Relaxed crystal structures

ZnP4 (P41212), relaxed in r2SCAN:
{"group": "P4_12_12", "cell": {"a": 5.021, "c": 14.531}, "sites": [["Zn", "4a", 0.1966, 0.1966, 0], ["P", "8b", 0.0121, 0.8988, 0.1251], ["P", "8b", 0.0748, 0.6813, 0.799]]}

ZnSnP2 (R3m), relaxed in r2SCAN:
{"group": "R3m", "cell": {"a": 4, "c": 19.599}, "sites": [["Zn", "3a", 0, 0, 0], ["Sn", "3a", 0, 0, 0.5166], ["P", "3a", 0, 0, 0.1263], ["P", "3a", 0, 0, 0.642]]}

Zn2Sn2AsP3 (R3m), relaxed in r2SCAN:
{"group": "R3m", "cell": {"a": 4.031, "c": 39.723}, "sites": [["Zn", "3a", 0, 0, 0], ["Zn", "3a", 0, 0, 0.5032], ["Sn", "3a", 0, 0, 0.7629], ["Sn", "3a", 0, 0, 0.2602], ["As", "3a", 0, 0, 0.0656], ["P", "3a", 0, 0, 0.8249], ["P", "3a", 0, 0, 0.5658], ["P", "3a", 0, 0, 0.3224]]}

Zn2Sn2SbP3 (R3m), relaxed in r2SCAN:
{"group": "R3m", "cell": {"a": 4.097, "c": 40.797}, "sites": [["Zn", "3a", 0, 0, 0], ["Zn", "3a", 0, 0, 0.509], ["Sn", "3a", 0, 0, 0.7712], ["Sn", "3a", 0, 0, 0.263], ["Sb", "3a", 0, 0, 0.0692], ["P", "3a", 0, 0, 0.8317], ["P", "3a", 0, 0, 0.5701], ["P", "3a", 0, 0, 0.3238]]}

Zn2Sn2AsP3 (P3m1), relaxed in r2SCAN:
{"group": "P3m1", "cell": {"a": 4.018, "c": 13.348}, "sites": [["Zn", "1b", "1/3", "2/3", 0], ["Zn", "1b", "1/3", "2/3", 0.5094], ["Sn", "1c", "2/3", "1/3", 0.2886], ["Sn", "1c", "2/3", "1/3", 0.7809], ["As", "1b", "1/3", "2/3", 0.1962], ["P", "1c", "2/3", "1/3", 0.4736], ["P", "1b", "1/3", "2/3", 0.6972], ["P", "1c", "2/3", "1/3", 0.9664]]}

Zn3Sn3As2P4 (Cm), relaxed in r2SCAN:
{"group": "Cm", "cell": {"a": 7.015, "b": 12.152, "c": 7.017, "beta": 109.53}, "sites": [["Zn", "2a", 0.004, 0, 0.997], ["Zn", "4b", 0.9941, 0.3282, 0.0159], ["Sn", "2a", 0.5184, 0, 0.5604], ["Sn", "4b", 0.5123, 0.3301, 0.5617], ["As", "2a", 0.1211, 0, 0.3837], ["As", "2a", 0.6424, 0, 0.9453], ["P", "4b", 0.1248, 0.3331, 0.3927], ["P", "4b", 0.6393, 0.3325, 0.9353]]}

Zn3Sn3As2P4 (Cm), relaxed in r2SCAN:
{"group": "Cm", "cell": {"a": 21.063, "b": 4.049, "c": 7.014, "beta": 109.44}, "sites": [["Zn", "2a", 0.996, 0, 0.993], ["Zn", "2a", 0.3352, 0, 0.0055], ["Zn", "2a", 0.6731, 0, 0.0096], ["Sn", "2a", 0.1757, 0, 0.5564], ["Sn", "2a", 0.5058, 0, 0.5553], ["Sn", "2a", 0.8403, 0, 0.5525], ["As", "2a", 0.043, 0, 0.3769], ["As", "2a", 0.5507, 0, 0.9389], ["P", "2a", 0.3768, 0, 0.3853], ["P", "2a", 0.7118, 0, 0.3872], ["P", "2a", 0.2171, 0, 0.9307], ["P", "2a", 0.8798, 0, 0.9265]]}

Zn3Sn3As2P4 (Cm), relaxed in r2SCAN:
{"group": "Cm", "cell": {"a": 13.429, "b": 4.049, "c": 11.466, "beta": 115.25}, "sites": [["Zn", "2a", 0, 0, 0], ["Zn", "2a", 0.3371, 0, 0.6473], ["Zn", "2a", 0.6716, 0, 0.3246], ["Sn", "2a", 0.3601, 0, 0.1563], ["Sn", "2a", 0.69, 0, 0.8136], ["Sn", "2a", 0.0267, 0, 0.4836], ["As", "2a", 0.1685, 0, 0.9495], ["As", "2a", 0.8634, 0, 0.7751], ["P", "2a", 0.5058, 0, 0.6103], ["P", "2a", 0.8404, 0, 0.2841], ["P", "2a", 0.5257, 0, 0.1147], ["P", "2a", 0.1916, 0, 0.4396]]}
